Relaxed structures from a DFT study of P on Si's site at the Si core of the basal 30° Shockley partial in SiC (P63mc)

They can include metastable forms and reference structures, such as a clean host or a free molecule. Learned potentials proposed many of the starting structures, and made any amorphous part.

The defect in the dipole's cell (C448PSi447, net moment 0.9 μB), relaxed in r2SCAN:
896
Lattice="19.1785 -20.1684 -0.681 18.2296 20.1684 0.7312 0 0 12.3107" pbc="T T T"
Si 11.868 0.264 0.046
Si 20.818 -2.199 0.134
C 15.396 -0.33 0.087
C 17.269 -17.956 0.189
Si 20.834 -17.332 0.192
C 20.889 -15.441 0.249
C 20.898 -5.351 0.243
Si 19.105 -4.729 0.23
C 19.054 -2.833 0.16
C 24.443 -2.784 0.186
Si 15.491 -2.219 0.194
Si 26.224 -2.149 0.207
C 15.554 -15.433 0.288
Si 19.115 -14.81 0.261
C 19.144 -12.912 0.295
C 24.503 -12.925 0.316
Si 15.589 -12.289 0.33
Si 20.928 -12.29 0.295
C 15.594 -10.403 0.328
C 20.934 -10.396 0.304
Si 17.371 -9.772 0.305
Si 22.715 -9.762 0.325
C 17.363 -7.878 0.286
C 22.707 -7.858 0.318
Si 15.583 -7.261 0.3
Si 20.919 -7.244 0.285
C 15.563 -5.376 0.273
Si 13.782 -4.757 0.312
Si 24.478 -4.693 0.278
C 13.742 -2.863 0.276
Si 10.249 -2.318 0.336
C 13.808 -12.904 0.37
C 10.257 -10.393 0.43
C 26.289 -10.402 0.384
Si 12.038 -9.775 0.379
C 12.033 -7.894 0.358
Si 10.253 -7.286 0.418
Si 26.286 -7.214 0.391
C 10.249 -5.415 0.422
C 26.283 -5.298 0.358
Si 28.071 -9.77 0.45
C 28.067 -7.855 0.476
Si 8.478 -4.785 0.495
Si 29.897 -4.7 0.54
C 8.486 -2.907 0.533
C 31.672 -5.349 0.594
C 29.937 -2.795 0.597
Si 4.997 -2.22 0.647
Si 8.665 0.248 0.589
C 3.218 -2.845 0.663
Si 31.756 -2.193 0.686
C 5.072 -0.327 0.745
C 31.875 -0.298 0.833
Si 3.323 0.315 0.773
Si 35.421 0.325 0.834
Si 30.16 0.362 0.928
C 3.425 2.203 0.87
Si 7.049 2.787 0.934
C 8.847 2.115 0.986
C 30.206 2.248 1.029
Si 33.743 2.848 0.962
C 7.091 4.686 0.995
Si 5.303 5.337 0.964
Si 7.112 7.859 1.041
Si 10.697 5.296 1.121
Si 32.023 5.375 1.073
C 10.691 7.212 1.124
Si 28.5 2.983 1.157
C 28.488 4.824 1.164
Si 26.709 5.421 1.246
C 26.709 7.294 1.235
Si 12.472 7.852 1.206
Si 28.49 7.903 1.176
C 12.465 9.753 1.215
Si 24.926 10.399 1.229
C 24.928 12.279 1.223
Si 12.473 12.922 1.246
C 24.99 2.256 1.321
C 12.498 4.683 1.258
C 23.18 4.753 1.325
Si 16.076 5.349 1.328
Si 21.401 5.374 1.344
C 16.053 7.245 1.283
C 21.384 7.264 1.311
Si 17.827 7.876 1.304
Si 23.154 7.896 1.286
C 17.818 9.765 1.292
C 23.15 9.774 1.266
Si 14.249 10.389 1.261
Si 19.596 10.399 1.292
C 14.253 12.291 1.28
C 19.603 12.292 1.298
Si 17.827 12.915 1.307
Si 23.158 12.909 1.269
C 17.852 14.804 1.337
C 23.173 14.791 1.299
Si 16.081 15.438 1.336
Si 21.409 15.432 1.335
Si 25.06 0.368 1.449
C 14.341 2.189 1.422
C 19.706 2.216 1.429
Si 12.523 2.785 1.353
Si 17.916 2.837 1.427
Si 23.212 2.87 1.375
C 17.865 4.726 1.359
C 16.13 17.333 1.397
Si 17.922 17.966 1.414
C 23.347 -0.298 1.524
Si 19.806 0.322 1.535
C 18 19.859 1.491
C 18.061 -0.322 1.575
Si 14.452 0.298 1.6
C 19.93 -17.958 1.717
Si 18.167 -17.327 1.737
C 16.395 -2.846 1.733
C 21.734 -2.821 1.695
Si 18.15 -2.21 1.687
Si 23.502 -2.183 1.692
C 12.664 -0.353 1.694
C 18.217 -15.438 1.794
Si 16.45 -14.806 1.827
Si 21.793 -14.816 1.797
C 21.821 -12.915 1.831
Si 18.255 -12.29 1.839
C 18.261 -10.4 1.842
Si 20.04 -9.768 1.84
C 14.695 -7.881 1.849
C 20.032 -7.87 1.825
Si 18.248 -7.253 1.818
C 18.226 -5.364 1.781
C 23.585 -5.329 1.818
Si 16.441 -4.74 1.794
Si 21.782 -4.718 1.776
C 27.21 -2.722 1.817
Si 12.828 -2.235 1.808
C 16.474 -12.912 1.86
Si 12.928 -12.276 1.919
Si 23.608 -12.294 1.852
C 12.928 -10.399 1.91
C 23.611 -10.395 1.869
Si 14.704 -9.772 1.87
Si 25.394 -9.761 1.914
C 25.389 -7.846 1.919
Si 12.913 -7.267 1.885
Si 23.599 -7.23 1.861
C 12.894 -5.38 1.868
Si 11.113 -4.759 1.944
Si 27.194 -4.662 1.904
C 11.067 -2.833 1.95
Si 9.365 -9.775 1.977
C 9.362 -7.9 1.963
Si 7.589 -7.276 2.022
Si 28.967 -7.226 2.032
C 7.597 -5.402 2.044
C 28.977 -5.316 2.048
Si 5.837 -4.75 2.104
Si 7.664 -2.259 2.115
Si 29.055 -2.164 2.142
Si 32.582 -4.723 2.158
C 5.875 -2.857 2.161
C 32.63 -2.825 2.224
Si 2.346 -2.207 2.212
C 7.825 -0.368 2.192
Si 34.432 -2.2 2.263
C 2.417 -0.313 2.289
Si 0.665 0.322 2.312
Si 6.023 0.288 2.273
C 29.261 -0.288 2.444
C 34.517 -0.306 2.361
Si 32.764 0.334 2.403
Si 27.642 0.549 2.382
C 6.125 2.175 2.441
Si 4.343 2.82 2.426
C 32.846 2.22 2.496
C 4.395 4.714 2.486
Si 9.78 2.727 2.616
Si 31.102 2.867 2.573
C 9.792 4.646 2.624
C 31.127 4.752 2.618
Si 8 5.309 2.558
C 8.009 7.222 2.585
C 27.615 2.358 2.694
Si 29.375 5.418 2.7
C 29.378 7.293 2.707
Si 9.793 7.848 2.653
C 9.788 9.756 2.679
Si 11.57 10.391 2.745
Si 25.845 2.924 2.83
C 25.826 4.79 2.801
Si 13.394 5.328 2.799
Si 24.052 5.398 2.848
C 13.376 7.23 2.76
C 24.043 7.281 2.823
Si 15.154 7.865 2.81
Si 20.493 7.885 2.847
Si 25.818 7.903 2.78
C 15.144 9.759 2.806
C 20.486 9.77 2.83
C 25.816 9.775 2.76
Si 16.925 10.394 2.828
Si 22.262 10.402 2.81
C 11.57 12.3 2.77
C 16.931 12.291 2.841
C 22.267 12.289 2.811
Si 15.153 12.915 2.829
Si 20.495 12.915 2.838
C 11.607 2.135 2.894
C 22.354 2.23 2.932
Si 15.238 2.823 2.95
C 15.191 4.713 2.867
C 20.526 4.736 2.895
Si 18.743 5.361 2.891
C 18.721 7.255 2.85
C 15.177 14.807 2.86
C 20.516 14.801 2.868
Si 18.748 15.436 2.885
C 18.793 17.329 2.942
C 26.063 -0.245 2.978
Si 22.444 0.338 3.049
C 17.038 2.206 2.976
Si 20.572 2.849 2.954
C 15.405 -0.335 3.132
C 20.702 -0.311 3.092
Si 17.149 0.31 3.089
C 19.052 -2.833 3.24
Si 20.815 -2.2 3.214
C 17.269 -17.956 3.267
Si 20.835 -17.332 3.268
C 20.889 -15.441 3.326
Si 19.115 -14.81 3.339
C 15.564 -5.376 3.347
C 20.897 -5.352 3.322
Si 19.105 -4.729 3.309
C 13.743 -2.868 3.333
C 24.452 -2.784 3.262
Si 15.492 -2.223 3.259
Si 26.239 -2.126 3.283
Si 11.791 0.254 3.295
C 15.554 -15.433 3.365
C 13.809 -12.903 3.448
C 19.144 -12.913 3.373
C 24.501 -12.922 3.393
Si 15.589 -12.289 3.406
Si 20.928 -12.29 3.372
C 15.594 -10.403 3.403
C 20.934 -10.397 3.382
Si 17.371 -9.772 3.382
Si 22.715 -9.763 3.402
C 12.033 -7.894 3.435
C 17.363 -7.879 3.362
C 22.707 -7.86 3.395
Si 15.583 -7.262 3.378
Si 20.918 -7.245 3.363
C 26.284 -5.299 3.434
Si 13.783 -4.759 3.385
Si 24.481 -4.691 3.356
C 10.257 -10.391 3.508
C 26.289 -10.402 3.462
Si 12.038 -9.775 3.455
Si 28.071 -9.769 3.527
Si 10.253 -7.288 3.487
Si 26.286 -7.214 3.468
C 10.247 -5.417 3.492
C 28.068 -7.855 3.552
Si 8.475 -4.791 3.584
Si 29.896 -4.702 3.624
C 8.474 -2.918 3.644
Si 10.228 -2.317 3.596
C 31.672 -5.351 3.673
C 3.218 -2.844 3.734
C 29.935 -2.802 3.69
Si 4.998 -2.22 3.717
Si 31.75 -2.188 3.772
C 5.081 -0.326 3.788
Si 3.326 0.314 3.83
Si 8.592 0.262 3.838
C 31.854 -0.295 3.929
Si 35.422 0.325 3.913
C 3.427 2.203 3.944
Si 30.106 0.358 4.009
Si 7.035 2.803 4.02
Si 33.743 2.848 4.04
Si 5.3 5.342 4.042
C 8.812 2.138 4.082
C 30.203 2.241 4.109
C 7.083 4.696 4.074
Si 7.112 7.859 4.119
C 10.218 -0.507 4.159
Si 28.478 2.927 4.231
C 28.483 4.798 4.244
Si 10.699 5.296 4.195
Si 32.023 5.375 4.152
C 10.691 7.212 4.2
C 12.503 4.688 4.329
Si 26.712 5.415 4.323
C 26.71 7.293 4.313
Si 12.473 7.851 4.283
Si 28.489 7.905 4.254
C 12.465 9.753 4.293
C 23.15 9.776 4.344
Si 14.249 10.389 4.338
Si 24.927 10.4 4.306
C 24.929 12.281 4.3
Si 12.473 12.922 4.324
Si 23.158 12.909 4.345
C 24.997 2.262 4.39
Si 12.536 2.795 4.424
Si 23.221 2.869 4.449
C 17.864 4.724 4.437
C 23.18 4.754 4.401
Si 16.075 5.348 4.406
Si 21.402 5.374 4.421
C 16.052 7.244 4.361
C 21.384 7.265 4.388
Si 17.827 7.876 4.382
Si 23.153 7.897 4.364
C 17.818 9.765 4.37
Si 19.596 10.399 4.37
C 14.253 12.29 4.358
C 19.603 12.292 4.377
Si 17.827 12.915 4.385
C 17.852 14.804 4.415
C 23.173 14.791 4.372
Si 16.081 15.438 4.414
Si 21.409 15.432 4.41
Si 25.111 0.374 4.498
C 14.358 2.191 4.494
C 19.703 2.215 4.508
Si 17.913 2.835 4.506
C 16.13 17.333 4.474
Si 17.922 17.966 4.492
C 23.365 -0.288 4.584
Si 19.796 0.32 4.615
C 18 19.859 4.57
C 18.043 -0.321 4.656
Si 14.537 0.297 4.663
C 19.933 -17.959 4.795
Si 18.168 -17.329 4.815
C 16.384 -2.843 4.812
C 21.736 -2.819 4.77
Si 18.143 -2.21 4.765
Si 23.505 -2.174 4.763
C 12.848 -0.368 4.751
C 18.217 -15.439 4.872
Si 16.448 -14.807 4.905
Si 21.79 -14.812 4.876
C 16.473 -12.912 4.938
C 21.82 -12.912 4.909
Si 18.254 -12.291 4.917
Si 23.607 -12.294 4.931
C 18.26 -10.4 4.92
C 23.611 -10.395 4.948
Si 14.708 -9.778 4.948
Si 20.039 -9.768 4.918
C 14.706 -7.894 4.926
C 20.031 -7.87 4.903
Si 18.246 -7.253 4.896
Si 23.599 -7.231 4.937
C 12.928 -5.419 4.945
C 18.223 -5.363 4.859
C 23.584 -5.333 4.893
Si 16.436 -4.738 4.872
Si 21.784 -4.717 4.852
C 27.198 -2.731 4.895
Si 12.873 -2.262 4.881
Si 12.927 -12.276 4.996
C 12.929 -10.398 4.987
Si 25.394 -9.761 4.991
C 9.365 -7.893 5.042
C 25.389 -7.846 4.997
Si 12.93 -7.287 4.963
Si 11.153 -4.838 5.018
Si 27.19 -4.661 4.981
C 11.167 -3.009 5.019
Si 9.367 -9.772 5.056
Si 7.588 -7.278 5.102
Si 28.966 -7.227 5.11
C 7.589 -5.407 5.125
C 28.974 -5.321 5.128
Si 5.827 -4.756 5.182
Si 32.584 -4.724 5.235
C 5.842 -2.87 5.24
Si 7.601 -2.251 5.197
Si 29.023 -2.149 5.221
C 32.635 -2.828 5.301
Si 2.353 -2.207 5.29
Si 34.433 -2.199 5.34
C 7.614 -0.358 5.292
C 2.435 -0.313 5.366
C 34.523 -0.306 5.437
Si 0.672 0.32 5.39
Si 5.927 0.304 5.364
C 29.158 -0.263 5.512
Si 32.773 0.334 5.47
C 6.101 2.189 5.521
Si 4.332 2.832 5.506
C 32.846 2.221 5.572
Si 31.099 2.866 5.643
C 4.389 4.722 5.564
Si 8.002 5.309 5.635
Si 9.798 2.74 5.684
C 9.797 4.653 5.701
C 31.126 4.751 5.694
C 8.009 7.223 5.663
Si 9.793 7.848 5.73
C 27.588 2.371 5.776
Si 29.374 5.417 5.766
C 13.374 7.228 5.839
C 29.378 7.293 5.781
C 9.788 9.755 5.756
C 25.816 9.778 5.838
Si 11.57 10.391 5.822
C 11.57 12.3 5.848
C 10.244 -0.516 5.897
Si 25.837 2.931 5.901
C 15.19 4.712 5.948
C 25.82 4.798 5.88
Si 13.392 5.325 5.88
Si 24.049 5.402 5.925
C 18.721 7.255 5.928
C 24.042 7.284 5.901
Si 15.153 7.864 5.888
Si 20.493 7.885 5.925
Si 25.818 7.904 5.857
C 15.144 9.758 5.883
C 20.486 9.77 5.908
Si 16.925 10.394 5.906
Si 22.262 10.403 5.888
C 16.931 12.29 5.919
C 22.268 12.291 5.888
Si 15.153 12.915 5.907
Si 20.495 12.916 5.916
C 15.178 14.806 5.937
C 20.517 14.802 5.946
C 25.948 -0.286 6.04
C 11.638 2.153 5.954
C 22.36 2.23 6.008
Si 15.235 2.822 6.03
Si 20.577 2.848 6.031
C 20.528 4.735 5.972
Si 18.745 5.361 5.968
Si 18.749 15.437 5.963
C 18.796 17.331 6.02
Si 22.457 0.337 6.114
Si 27.589 0.554 6.138
C 17.036 2.206 6.058
C 15.397 -0.331 6.243
C 20.709 -0.311 6.166
Si 11.868 0.264 6.201
Si 17.146 0.311 6.187
C 17.268 -17.956 6.345
Si 20.834 -17.332 6.348
C 19.053 -2.833 6.315
C 24.432 -2.8 6.34
Si 15.492 -2.22 6.349
Si 20.817 -2.2 6.289
Si 26.207 -2.14 6.35
C 15.552 -15.434 6.444
C 20.888 -15.441 6.404
Si 19.115 -14.81 6.416
Si 20.927 -12.29 6.45
C 17.363 -7.879 6.441
Si 20.919 -7.245 6.44
C 15.563 -5.376 6.428
C 20.898 -5.352 6.398
Si 19.105 -4.729 6.386
Si 24.474 -4.698 6.433
C 13.743 -2.863 6.431
C 13.807 -12.905 6.526
C 19.144 -12.912 6.451
C 24.503 -12.925 6.471
Si 15.588 -12.289 6.486
C 15.593 -10.404 6.484
C 20.934 -10.396 6.46
C 26.289 -10.402 6.54
Si 12.038 -9.776 6.534
Si 17.37 -9.773 6.46
Si 22.715 -9.763 6.48
C 12.033 -7.894 6.513
C 22.707 -7.859 6.473
Si 15.583 -7.262 6.456
Si 26.286 -7.213 6.547
C 26.281 -5.299 6.513
Si 13.782 -4.757 6.468
Si 10.249 -2.318 6.491
C 10.258 -10.394 6.586
Si 28.071 -9.769 6.605
C 28.067 -7.855 6.631
Si 10.253 -7.286 6.574
C 10.249 -5.415 6.577
Si 8.478 -4.785 6.65
Si 29.896 -4.7 6.697
C 8.486 -2.907 6.689
Si 8.665 0.248 6.744
C 31.673 -5.35 6.75
C 3.218 -2.845 6.818
C 29.938 -2.801 6.757
Si 4.996 -2.22 6.803
Si 31.753 -2.191 6.843
C 5.072 -0.327 6.9
Si 3.323 0.315 6.928
C 31.875 -0.297 6.992
Si 35.417 0.324 6.991
C 3.425 2.203 7.025
Si 30.143 0.348 7.065
C 8.847 2.115 7.142
Si 7.049 2.787 7.09
Si 33.74 2.846 7.117
C 7.091 4.686 7.15
Si 5.303 5.337 7.119
C 30.2 2.242 7.182
Si 32.02 5.372 7.229
Si 7.112 7.859 7.197
Si 28.482 2.972 7.295
C 28.488 4.824 7.322
Si 10.697 5.296 7.276
C 10.691 7.212 7.279
Si 28.489 7.901 7.332
C 12.498 4.683 7.413
Si 26.71 5.421 7.398
C 16.053 7.245 7.439
C 26.708 7.296 7.39
Si 12.472 7.852 7.361
Si 23.153 7.897 7.441
C 12.465 9.753 7.37
C 17.818 9.765 7.447
C 23.149 9.775 7.422
Si 14.249 10.389 7.416
Si 19.596 10.399 7.448
Si 24.926 10.399 7.385
C 14.253 12.29 7.436
C 24.928 12.279 7.379
Si 12.473 12.922 7.402
Si 23.158 12.909 7.425
C 24.997 2.252 7.471
Si 12.523 2.785 7.508
Si 23.222 2.867 7.528
C 17.866 4.725 7.514
C 23.181 4.752 7.479
Si 16.076 5.349 7.483
Si 21.403 5.373 7.499
C 21.384 7.264 7.466
Si 17.827 7.876 7.46
C 19.603 12.292 7.454
Si 17.827 12.915 7.462
C 17.851 14.804 7.493
C 23.173 14.791 7.455
Si 16.081 15.439 7.492
Si 21.409 15.432 7.49
Si 25.072 0.354 7.586
C 14.341 2.189 7.577
C 19.707 2.215 7.585
Si 17.917 2.837 7.583
C 16.129 17.334 7.553
Si 17.921 17.966 7.57
C 17.998 19.859 7.648
C 18.063 -0.322 7.732
C 23.344 -0.297 7.681
Si 19.809 0.321 7.691
Si 18.151 -2.21 7.842
Si 23.5 -2.183 7.843
C 12.664 -0.353 7.849
Si 14.452 0.298 7.756
C 19.93 -17.958 7.872
Si 18.166 -17.327 7.892
C 18.217 -15.438 7.95
C 18.227 -5.364 7.937
Si 16.442 -4.74 7.949
Si 21.782 -4.719 7.931
C 16.395 -2.846 7.888
C 21.731 -2.822 7.851
Si 16.449 -14.807 7.982
Si 21.793 -14.816 7.953
C 16.474 -12.913 8.016
C 21.821 -12.915 7.987
Si 18.255 -12.291 7.994
Si 23.608 -12.294 8.008
C 18.261 -10.401 7.998
C 23.611 -10.395 8.025
Si 14.703 -9.773 8.025
Si 20.04 -9.768 7.995
C 14.694 -7.882 8.004
C 20.032 -7.87 7.981
Si 12.913 -7.267 8.04
Si 18.248 -7.253 7.973
Si 23.598 -7.231 8.016
C 12.894 -5.38 8.023
C 23.583 -5.334 7.975
C 27.206 -2.721 7.969
Si 12.828 -2.235 7.963
Si 12.926 -12.278 8.075
C 12.927 -10.4 8.065
Si 9.365 -9.776 8.132
Si 25.394 -9.761 8.069
C 9.362 -7.901 8.118
C 25.389 -7.847 8.075
Si 11.113 -4.759 8.099
Si 27.192 -4.657 8.057
C 11.067 -2.833 8.105
Si 7.589 -7.277 8.178
Si 28.966 -7.225 8.188
C 7.597 -5.402 8.2
C 28.976 -5.316 8.205
Si 5.837 -4.75 8.259
Si 32.581 -4.722 8.313
C 5.875 -2.857 8.316
Si 7.664 -2.259 8.27
Si 29.049 -2.159 8.295
C 7.825 -0.368 8.347
C 32.628 -2.824 8.382
Si 2.346 -2.207 8.368
Si 34.43 -2.199 8.42
C 2.417 -0.313 8.444
Si 6.023 0.288 8.429
C 34.513 -0.306 8.521
Si 0.665 0.322 8.468
Si 27.631 0.549 8.493
C 29.266 -0.292 8.611
Si 32.756 0.333 8.558
C 6.125 2.175 8.596
Si 4.343 2.82 8.582
C 4.396 4.714 8.642
C 32.842 2.218 8.653
Si 31.096 2.862 8.72
Si 8 5.309 8.713
C 8.009 7.222 8.741
Si 9.78 2.727 8.772
C 9.792 4.646 8.78
C 31.124 4.748 8.775
Si 9.793 7.848 8.808
C 9.788 9.756 8.834
C 27.615 2.364 8.86
Si 29.371 5.41 8.855
C 13.376 7.23 8.915
C 29.376 7.288 8.866
Si 25.818 7.902 8.935
C 25.816 9.775 8.916
Si 11.57 10.391 8.9
C 11.569 12.301 8.926
C 11.607 2.135 9.05
Si 25.851 2.923 8.977
C 15.191 4.713 9.022
C 25.826 4.791 8.955
Si 13.395 5.328 8.954
Si 18.744 5.361 9.046
Si 24.053 5.398 9.001
C 18.721 7.255 9.006
C 24.043 7.281 8.978
Si 15.154 7.865 8.966
Si 20.493 7.885 9.002
C 15.144 9.759 8.961
C 20.486 9.77 8.985
Si 16.925 10.394 8.984
Si 22.262 10.402 8.966
C 16.931 12.291 8.996
C 22.267 12.289 8.966
Si 15.152 12.915 8.984
Si 20.495 12.915 8.993
C 15.177 14.808 9.015
C 20.516 14.801 9.024
Si 18.748 15.436 9.041
C 26.055 -0.248 9.142
C 17.038 2.205 9.131
C 22.358 2.23 9.087
Si 15.238 2.823 9.105
Si 20.575 2.848 9.109
C 20.527 4.736 9.051
C 18.793 17.329 9.098
Si 17.15 0.31 9.245
Si 22.451 0.337 9.203
C 15.405 -0.335 9.287
C 20.706 -0.311 9.252
C 17.269 -17.956 9.422
Si 20.835 -17.332 9.423
C 19.053 -2.833 9.396
C 24.448 -2.787 9.415
Si 15.492 -2.223 9.414
Si 20.816 -2.2 9.369
Si 26.232 -2.12 9.429
C 15.554 -15.434 9.52
C 20.889 -15.441 9.481
Si 19.115 -14.81 9.493
C 19.144 -12.912 9.528
C 24.501 -12.922 9.549
Si 20.928 -12.29 9.527
C 20.934 -10.396 9.537
Si 17.371 -9.772 9.537
C 17.363 -7.879 9.518
Si 15.583 -7.262 9.533
Si 20.919 -7.244 9.519
C 15.564 -5.376 9.503
C 20.898 -5.352 9.478
Si 13.783 -4.759 9.54
Si 19.105 -4.729 9.465
Si 24.479 -4.691 9.51
C 13.744 -2.868 9.488
Si 11.791 0.254 9.45
C 13.809 -12.904 9.603
Si 15.589 -12.289 9.561
C 15.593 -10.404 9.558
C 26.289 -10.402 9.617
Si 12.038 -9.776 9.61
Si 22.715 -9.763 9.558
C 12.033 -7.894 9.591
C 22.707 -7.86 9.552
Si 10.253 -7.288 9.642
Si 26.286 -7.213 9.623
C 10.247 -5.417 9.647
C 26.283 -5.298 9.589
C 10.257 -10.392 9.663
Si 28.071 -9.769 9.683
C 28.068 -7.855 9.708
Si 8.475 -4.791 9.739
C 31.67 -5.349 9.829
Si 29.893 -4.7 9.78
C 8.474 -2.918 9.799
Si 10.228 -2.317 9.752
C 3.219 -2.845 9.889
C 29.929 -2.796 9.85
Si 4.998 -2.22 9.872
Si 31.746 -2.188 9.93
C 5.081 -0.326 9.943
Si 3.327 0.314 9.985
Si 8.592 0.262 9.993
C 31.842 -0.295 10.098
Si 35.421 0.325 10.068
C 3.427 2.203 10.099
Si 30.093 0.364 10.152
C 8.812 2.138 10.238
Si 7.035 2.803 10.175
Si 33.743 2.848 10.193
C 7.083 4.696 10.229
Si 5.3 5.342 10.197
C 10.218 -0.507 10.314
C 30.202 2.239 10.27
Si 32.023 5.374 10.305
Si 7.112 7.859 10.274
Si 28.478 2.916 10.377
C 28.479 4.786 10.413
Si 10.699 5.296 10.351
C 10.691 7.212 10.355
Si 12.473 7.851 10.438
Si 28.488 7.905 10.41
C 12.465 9.753 10.448
C 25.001 2.265 10.546
C 12.503 4.688 10.484
Si 26.711 5.412 10.476
C 16.052 7.244 10.517
C 21.384 7.264 10.544
C 26.71 7.289 10.469
Si 17.827 7.876 10.538
Si 23.154 7.896 10.519
C 17.818 9.765 10.525
C 23.15 9.775 10.5
Si 14.248 10.389 10.494
Si 19.596 10.399 10.525
Si 24.927 10.399 10.461
C 14.252 12.291 10.513
C 19.603 12.292 10.532
C 24.929 12.28 10.455
Si 12.472 12.923 10.479
Si 17.827 12.915 10.54
Si 23.158 12.909 10.5
C 23.173 14.791 10.527
Si 25.119 0.382 10.635
C 14.358 2.191 10.649
Si 12.536 2.795 10.579
Si 23.22 2.869 10.603
C 17.864 4.724 10.593
C 23.182 4.753 10.557
Si 16.075 5.348 10.561
Si 21.403 5.374 10.577
C 17.852 14.804 10.571
Si 16.081 15.438 10.569
Si 21.409 15.432 10.565
C 16.131 17.333 10.63
Si 17.922 17.966 10.647
C 19.704 2.215 10.663
Si 17.913 2.835 10.661
C 18 19.859 10.726
C 18.043 -0.32 10.812
C 23.38 -0.288 10.751
Si 14.537 0.297 10.818
Si 19.797 0.321 10.77
C 19.933 -17.959 10.95
C 21.739 -2.817 10.927
Si 18.144 -2.209 10.921
Si 23.509 -2.174 10.915
C 12.848 -0.368 10.906
Si 18.168 -17.328 10.97
C 18.217 -15.438 11.027
Si 21.79 -14.812 11.031
C 18.223 -5.363 11.015
Si 16.436 -4.738 11.028
Si 21.785 -4.716 11.008
C 16.384 -2.843 10.967
Si 12.873 -2.262 11.037
Si 16.449 -14.806 11.06
C 16.473 -12.911 11.093
C 21.82 -12.912 11.065
Si 18.255 -12.29 11.072
Si 23.607 -12.294 11.086
C 12.929 -10.398 11.143
C 18.261 -10.4 11.075
C 23.611 -10.394 11.103
Si 14.709 -9.778 11.103
Si 20.04 -9.768 11.073
Si 25.394 -9.761 11.147
C 14.706 -7.894 11.082
C 20.03 -7.87 11.059
Si 12.93 -7.287 11.118
Si 18.246 -7.253 11.051
Si 23.599 -7.23 11.093
C 12.928 -5.42 11.101
C 23.586 -5.33 11.051
Si 27.189 -4.664 11.135
C 27.193 -2.729 11.051
Si 12.928 -12.276 11.151
Si 9.366 -9.772 11.211
C 9.365 -7.892 11.197
C 25.389 -7.846 11.152
Si 11.153 -4.838 11.173
C 11.167 -3.009 11.175
Si 7.588 -7.278 11.257
Si 28.966 -7.228 11.265
C 7.589 -5.406 11.28
C 28.973 -5.32 11.283
Si 5.827 -4.756 11.337
Si 32.584 -4.725 11.389
C 5.842 -2.87 11.395
Si 7.601 -2.251 11.352
Si 2.353 -2.207 11.445
Si 29.008 -2.158 11.378
C 7.614 -0.358 11.447
C 32.635 -2.828 11.456
Si 34.435 -2.2 11.495
C 2.436 -0.313 11.521
Si 0.673 0.321 11.545
Si 5.927 0.304 11.52
C 34.523 -0.306 11.593
Si 32.775 0.336 11.624
C 29.104 -0.236 11.702
C 6.101 2.189 11.677
C 32.848 2.221 11.728
Si 4.332 2.832 11.661
C 4.389 4.722 11.72
Si 9.798 2.74 11.839
Si 31.104 2.87 11.797
C 31.128 4.752 11.85
Si 8.002 5.309 11.79
C 8.009 7.223 11.819
C 9.797 4.653 11.856
Si 29.377 5.418 11.921
C 29.378 7.292 11.937
Si 9.793 7.848 11.886
C 9.788 9.755 11.912
C 27.588 2.317 11.956
C 25.828 4.786 12.037
Si 13.392 5.325 12.035
C 13.374 7.228 11.994
Si 15.153 7.865 12.044
Si 25.819 7.904 12.012
C 15.143 9.758 12.039
C 25.817 9.777 11.993
Si 11.57 10.391 11.977
Si 22.262 10.403 12.043
C 11.569 12.3 12.004
C 22.268 12.291 12.044
C 10.243 -0.516 12.052
C 11.638 2.153 12.109
Si 25.821 2.925 12.064
C 15.189 4.712 12.103
C 20.528 4.736 12.127
Si 18.744 5.361 12.123
Si 24.05 5.397 12.081
C 18.721 7.255 12.083
C 24.045 7.28 12.056
Si 20.493 7.885 12.08
C 20.486 9.77 12.063
Si 16.925 10.394 12.061
C 16.931 12.29 12.074
Si 15.153 12.915 12.062
Si 20.495 12.916 12.071
C 15.178 14.806 12.093
C 20.517 14.802 12.101
Si 18.75 15.437 12.118
C 26.002 -0.249 12.206
C 17.035 2.206 12.213
C 22.359 2.231 12.163
Si 15.234 2.822 12.185
Si 20.575 2.849 12.185
C 18.796 17.331 12.175
C 20.711 -0.311 12.322
Si 17.145 0.311 12.342
Si 22.456 0.339 12.269
P 27.594 0.561 12.34
